Relaxed structures from a DFT study of O at the Σ13 (31-40)[0001] symmetric tilt grain boundary in hcp Ru

They can include metastable forms and reference structures, such as a clean host or a free molecule. Learned potentials proposed many of the starting structures, and made any amorphous part.

A slab (1 O and 144 Ru atoms, net moment 3.6 μB), relaxed in r2SCAN with the first 24 atoms held:
145
Lattice="8.5247 0 0 4.2623 9.7498 0 0 0 35.93" pbc="T T F"
Ru 5.33 7.684 16.009
Ru 9.592 7.684 16.009
Ru 3.198 2.045 16.14
Ru 7.461 2.045 16.14
Ru 1.067 0.569 16.972
Ru 5.33 0.569 16.972
Ru 3.198 4.705 17.089
Ru 7.461 4.705 17.089
Ru 5.33 3.214 17.297
Ru 9.592 3.214 17.297
Ru 3.198 7.139 17.406
Ru 7.461 7.139 17.406
Ru 3.198 2.265 18.526
Ru 7.461 2.265 18.526
Ru 5.33 8.091 18.634
Ru 9.592 8.091 18.634
Ru 7.461 9.581 18.842
Ru 11.723 9.581 18.842
Ru 5.33 5.447 18.957
Ru 9.592 5.447 18.957
Ru 3.198 6.922 19.791
Ru 7.461 6.922 19.791
Ru 5.33 2.812 19.922
Ru 9.592 2.812 19.922
O 5.324 8.883 5.312
Ru 5.33 7.431 6.507
Ru 9.589 7.513 6.494
Ru 3.218 1.721 6.686
Ru 7.438 1.722 6.686
Ru 1.065 0.106 6.956
Ru 5.329 0.064 7.06
Ru 3.182 4.262 7.254
Ru 7.476 4.262 7.254
Ru 9.591 2.81 7.648
Ru 5.329 2.846 7.659
Ru 3.207 6.937 7.865
Ru 7.449 6.937 7.866
Ru 5.328 5.415 8.272
Ru 9.592 5.455 8.281
Ru 7.45 9.561 8.488
Ru 11.731 9.561 8.488
Ru 5.329 8.083 8.959
Ru 9.591 8.08 8.968
Ru 3.196 2.453 9.144
Ru 7.462 2.453 9.144
Ru 1.067 0.968 9.585
Ru 5.329 0.961 9.566
Ru 3.2 5.078 9.769
Ru 7.458 5.078 9.769
Ru 5.329 3.57 10.244
Ru 9.591 3.584 10.223
Ru 7.452 7.693 10.465
Ru 11.731 7.693 10.465
Ru 5.329 6.188 10.858
Ru 9.591 6.192 10.863
Ru 3.196 0.562 11.077
Ru 7.462 0.561 11.077
Ru 5.329 8.829 11.574
Ru 9.591 8.824 11.572
Ru 3.195 3.193 11.777
Ru 7.463 3.193 11.778
Ru 1.067 1.684 12.161
Ru 5.329 1.687 12.151
Ru 3.2 5.812 12.363
Ru 7.458 5.812 12.363
Ru 5.329 4.322 12.876
Ru 9.591 4.326 12.873
Ru 7.459 8.44 13.089
Ru 11.723 8.44 13.089
Ru 5.329 6.936 13.441
Ru 9.592 6.937 13.439
Ru 3.199 1.292 13.649
Ru 7.459 1.292 13.649
Ru 5.329 9.571 14.224
Ru 9.592 9.569 14.22
Ru 3.197 3.933 14.377
Ru 7.46 3.932 14.377
Ru 1.067 2.424 14.726
Ru 5.329 2.424 14.73
Ru 3.198 6.527 14.93
Ru 7.46 6.527 14.93
Ru 5.33 5.078 15.481
Ru 9.592 5.077 15.478
Ru 7.461 9.199 15.751
Ru 11.722 9.198 15.751
Ru 3.198 4.327 20.178
Ru 7.46 4.327 20.178
Ru 1.067 0.204 20.453
Ru 5.329 0.205 20.452
Ru 3.198 1.655 21.001
Ru 7.46 1.655 21.001
Ru 5.33 7.302 21.201
Ru 9.592 7.302 21.202
Ru 7.46 8.809 21.555
Ru 11.722 8.809 21.554
Ru 5.329 4.699 21.71
Ru 9.591 4.699 21.71
Ru 3.198 6.171 22.283
Ru 7.46 6.171 22.283
Ru 1.067 2.063 22.491
Ru 5.329 2.064 22.491
Ru 3.198 3.568 22.841
Ru 7.46 3.568 22.841
Ru 5.329 9.199 23.059
Ru 9.591 9.2 23.059
Ru 3.198 0.937 23.565
Ru 7.46 0.937 23.565
Ru 5.329 6.56 23.779
Ru 9.592 6.56 23.78
Ru 7.46 8.07 24.16
Ru 11.723 8.07 24.16
Ru 5.329 3.954 24.354
Ru 9.591 3.954 24.354
Ru 3.198 5.44 24.853
Ru 7.46 5.44 24.853
Ru 1.067 1.313 25.067
Ru 5.329 1.313 25.067
Ru 3.198 2.816 25.449
Ru 7.46 2.816 25.449
Ru 5.329 8.462 25.708
Ru 9.591 8.462 25.708
Ru 3.198 0.206 26.168
Ru 7.461 0.206 26.168
Ru 5.329 5.846 26.363
Ru 9.591 5.846 26.363
Ru 7.46 7.339 26.79
Ru 11.723 7.339 26.79
Ru 5.329 3.2 26.95
Ru 9.591 3.2 26.95
Ru 3.197 4.67 27.438
Ru 7.46 4.67 27.438
Ru 1.067 0.572 27.659
Ru 5.329 0.572 27.659
Ru 3.196 2.08 28.07
Ru 7.459 2.08 28.07
Ru 5.329 7.712 28.283
Ru 9.591 7.712 28.283
Ru 7.46 9.136 28.685
Ru 11.722 9.136 28.685
Ru 5.329 4.927 28.872
Ru 9.591 4.927 28.872
Ru 3.197 6.565 29.232
Ru 7.46 6.565 29.232
Ru 5.328 2.65 29.432
Ru 9.591 2.65 29.432

A slab (1 O and 143 Ru atoms, net moment 1.5 μB), relaxed in r2SCAN with the first 24 atoms held:
144
Lattice="8.5247 0 0 4.2623 9.7498 0 0 0 35.93" pbc="T T F"
Ru 5.33 7.684 16.009
Ru 9.592 7.684 16.009
Ru 3.198 2.045 16.14
Ru 7.461 2.045 16.14
Ru 1.067 0.569 16.972
Ru 5.33 0.569 16.972
Ru 3.198 4.705 17.089
Ru 7.461 4.705 17.089
Ru 5.33 3.214 17.297
Ru 9.592 3.214 17.297
Ru 3.198 7.139 17.406
Ru 7.461 7.139 17.406
Ru 3.198 2.265 18.526
Ru 7.461 2.265 18.526
Ru 5.33 8.091 18.634
Ru 9.592 8.091 18.634
Ru 7.461 9.581 18.842
Ru 11.723 9.581 18.842
Ru 5.33 5.447 18.957
Ru 9.592 5.447 18.957
Ru 3.198 6.922 19.791
Ru 7.461 6.922 19.791
Ru 5.33 2.812 19.922
Ru 9.592 2.812 19.922
Ru 5.328 7.522 6.499
Ru 9.591 7.522 6.499
Ru 3.197 1.688 6.699
Ru 7.46 1.688 6.699
Ru 1.067 0.05 7.059
Ru 5.329 0.05 7.059
Ru 3.198 4.259 7.246
Ru 7.46 4.258 7.246
Ru 5.329 2.835 7.648
Ru 9.591 2.835 7.648
Ru 3.196 6.953 7.861
Ru 7.459 6.953 7.861
Ru 5.33 5.445 8.272
Ru 9.592 5.445 8.272
Ru 7.46 9.543 8.494
Ru 11.722 9.543 8.494
Ru 5.329 8.072 8.981
Ru 9.591 8.072 8.981
Ru 3.198 2.462 9.141
Ru 7.46 2.462 9.141
Ru 1.067 0.969 9.569
Ru 5.329 0.969 9.569
Ru 3.198 5.079 9.763
Ru 7.461 5.079 9.763
Ru 5.329 3.585 10.223
Ru 9.591 3.585 10.223
Ru 7.46 7.689 10.482
Ru 11.723 7.689 10.482
Ru 5.329 6.186 10.864
Ru 9.592 6.186 10.864
Ru 3.198 0.563 11.078
Ru 7.46 0.563 11.078
Ru 5.329 8.827 11.577
Ru 9.591 8.827 11.577
Ru 3.198 3.193 11.771
Ru 7.46 3.193 11.771
Ru 1.067 1.683 12.152
Ru 5.329 1.683 12.152
Ru 3.198 5.81 12.367
Ru 7.46 5.81 12.367
Ru 5.329 4.322 12.872
Ru 9.591 4.322 12.872
Ru 7.46 8.441 13.09
Ru 11.722 8.441 13.09
Ru 5.329 6.936 13.441
Ru 9.592 6.936 13.441
Ru 3.198 1.294 13.648
Ru 7.46 1.294 13.648
Ru 5.329 9.572 14.222
Ru 9.592 9.572 14.222
Ru 3.198 3.932 14.377
Ru 7.46 3.932 14.376
Ru 1.067 2.425 14.729
Ru 5.33 2.425 14.73
Ru 3.198 6.528 14.93
Ru 7.46 6.528 14.93
Ru 5.329 5.077 15.479
Ru 9.592 5.077 15.479
Ru 7.461 9.199 15.753
Ru 11.723 9.199 15.753
Ru 3.198 4.327 20.181
Ru 7.462 4.327 20.178
Ru 1.068 0.203 20.458
Ru 5.33 0.205 20.454
Ru 3.198 1.659 21.002
Ru 7.461 1.654 21.005
Ru 5.33 7.303 21.204
Ru 9.591 7.303 21.201
Ru 7.46 8.81 21.554
Ru 11.723 8.808 21.555
Ru 5.329 4.699 21.711
Ru 9.593 4.699 21.713
Ru 3.199 6.172 22.282
Ru 7.46 6.17 22.28
Ru 1.068 2.064 22.491
Ru 5.328 2.065 22.492
Ru 3.2 3.566 22.842
Ru 7.46 3.568 22.842
Ru 5.328 9.197 23.062
Ru 9.593 9.196 23.058
Ru 3.197 0.94 23.56
Ru 7.461 0.934 23.553
Ru 5.333 6.559 23.777
Ru 9.587 6.558 23.773
Ru 7.458 8.069 24.167
Ru 11.724 8.066 24.183
Ru 5.33 3.954 24.356
Ru 9.589 3.954 24.353
Ru 7.457 5.441 24.85
Ru 3.201 5.442 24.861
Ru 1.068 1.314 25.063
Ru 5.329 1.313 25.059
Ru 7.458 2.81 25.447
Ru 3.203 2.83 25.473
Ru 5.321 8.46 25.732
Ru 9.594 8.467 25.704
Ru 3.205 0.202 26.154
Ru 7.459 0.202 26.172
Ru 9.597 5.847 26.35
Ru 5.329 5.864 26.372
Ru 11.705 7.324 26.749
Ru 7.453 7.35 26.805
Ru 5.329 3.186 26.962
Ru 9.589 3.186 26.955
Ru 3.204 4.692 27.416
Ru 7.464 4.662 27.419
Ru 1.094 0.599 27.621
Ru 5.321 0.593 27.648
Ru 7.461 2.046 28.073
Ru 3.193 2.09 28.085
Ru 9.596 7.668 28.238
Ru 5.297 7.638 28.355
Ru 7.449 9.147 28.663
Ru 11.677 9.14 28.7
Ru 5.425 4.93 28.834
Ru 9.515 4.947 28.826
Ru 7.533 6.568 29.23
Ru 5.319 2.635 29.431
Ru 9.595 2.65 29.431
O 4.247 8.211 29.872
